Relaxed point defects in MgSe (F-43m)

Each is one defect in a periodic cell, named by the atoms that it adds and removes. Nearby atoms may have rearranged, and its site needn't be the most stable one. Unless it was free, the lattice is the bulk crystal's, which may come from another functional.

One interstitial Mg atom (Mg65Se64, charge +2), relaxed in r2SCAN+rVV10:
129
Lattice="-11.8565 0 11.8565 0 11.8565 11.8565 -11.8565 11.8565 0" pbc="T T T"
Mg -2.964 2.963 0.008
Mg -0.058 0.059 0.059
Mg -5.87 5.87 0.06
Mg -8.891 8.895 0.233
Mg -2.965 0.006 2.965
Mg -5.922 2.963 2.966
Mg -0.007 2.964 2.965
Mg -8.886 5.915 2.999
Mg -2.964 5.92 2.965
Mg -11.87 8.899 2.999
Mg -5.913 8.888 3
Mg -8.898 11.872 2.999
Se -4.448 4.447 4.448
Se -7.411 7.412 4.45
Se -10.374 10.375 4.45
Se -13.339 13.338 4.447
Mg -5.872 0.057 5.872
Mg -8.887 3 5.915
Mg -2.966 2.963 5.923
Mg -11.851 5.936 5.934
Mg -5.93 5.931 5.93
Mg -0.06 5.871 5.871
Mg -14.788 8.899 5.916
Mg -8.892 8.894 5.938
Mg -2.999 8.889 5.914
Mg -11.856 11.855 5.93
Mg -5.935 11.854 5.934
Mg -8.899 14.788 5.915
Se -7.411 4.452 7.411
Se -10.374 7.413 7.411
Se -4.45 7.413 7.411
Se -13.336 10.375 7.411
Se -7.411 10.377 7.411
Se -16.309 13.334 7.424
Se -10.375 13.337 7.411
Se -13.335 16.308 7.423
Mg -8.892 0.233 8.892
Mg -11.87 3 8.898
Mg -5.915 3 8.887
Mg -14.787 5.915 8.899
Mg -8.893 5.939 8.893
Mg -2.999 5.917 8.887
Mg -17.555 8.892 8.896
Mg -11.848 8.893 8.893
Mg -5.938 8.894 8.892
Mg -0.233 8.898 8.892
Mg -8.893 11.849 8.892
Mg -14.787 11.87 8.888
Mg -2.999 11.873 8.898
Mg -11.872 14.787 8.887
Mg -5.915 14.788 8.898
Mg -8.895 17.555 8.893
Se -10.374 4.451 10.374
Se -13.336 7.412 10.374
Se -7.411 7.414 10.374
Se -16.266 10.406 10.407
Se -10.375 10.377 10.374
Se -4.45 10.377 10.373
Se -13.341 13.341 10.384
Se -7.412 13.337 10.374
Se -19.235 13.378 10.407
Se -16.303 16.306 10.384
Se -10.407 16.267 10.406
Se -13.376 19.239 10.405
Mg -8.894 8.894 11.847
Mg -8.898 3 11.871
Mg -11.856 5.93 11.855
Mg -5.935 5.937 11.851
Mg -14.786 8.887 11.871
Mg -2.999 8.9 11.87
Mg -17.763 11.88 11.879
Mg -11.852 11.853 11.851
Mg -5.931 11.856 11.855
Mg -14.821 14.824 11.86
Mg -8.887 14.787 11.871
Mg -11.877 17.767 11.877
Se -13.338 4.447 13.338
Se -16.307 7.423 13.335
Se -10.375 7.413 13.335
Se -13.341 10.386 13.339
Se -7.412 10.376 13.335
Se -22.218 13.335 13.335
Se -16.297 13.349 13.345
Se -10.385 13.342 13.339
Se -4.447 13.338 13.339
Se -19.259 16.306 13.339
Se -13.345 16.302 13.344
Se -7.423 16.307 13.335
Se -16.303 19.262 13.34
Se -13.334 22.22 13.334
Se -19.234 10.408 13.377
Se -10.404 19.237 13.376
Mg -8.9 5.916 14.787
Mg -11.872 8.888 14.785
Mg -5.917 8.9 14.787
Mg -14.821 11.863 14.82
Mg -8.888 11.872 14.786
Mg -17.782 14.824 14.821
Mg -11.861 14.824 14.819
Mg -14.822 17.784 14.821
Se -13.335 7.424 16.307
Se -16.302 10.387 16.302
Se -10.409 10.408 16.265
Se -19.258 13.342 16.302
Se -13.346 13.35 16.296
Se -7.424 13.334 16.308
Se -22.22 16.309 16.308
Se -16.299 16.302 16.297
Se -10.384 16.304 16.302
Se -19.239 19.239 16.267
Se -13.34 19.26 16.302
Se -16.309 22.219 16.309
Mg -8.897 8.895 17.555
Mg -11.879 11.882 17.762
Mg -14.822 14.825 17.781
Mg -17.766 17.767 17.764
Se -13.377 10.409 19.234
Se -10.406 13.377 19.235
Se -19.238 16.268 19.237
Se -16.267 19.237 19.238
Se -16.303 13.343 19.257
Se -13.339 16.304 19.258
Se -22.205 19.298 19.297
Se -19.298 22.202 19.298
Mg -20.75 20.749 20.751
Se -13.334 13.335 22.219
Se -16.307 16.308 22.22
Se -19.296 19.296 22.204
Se -22.201 22.204 22.203
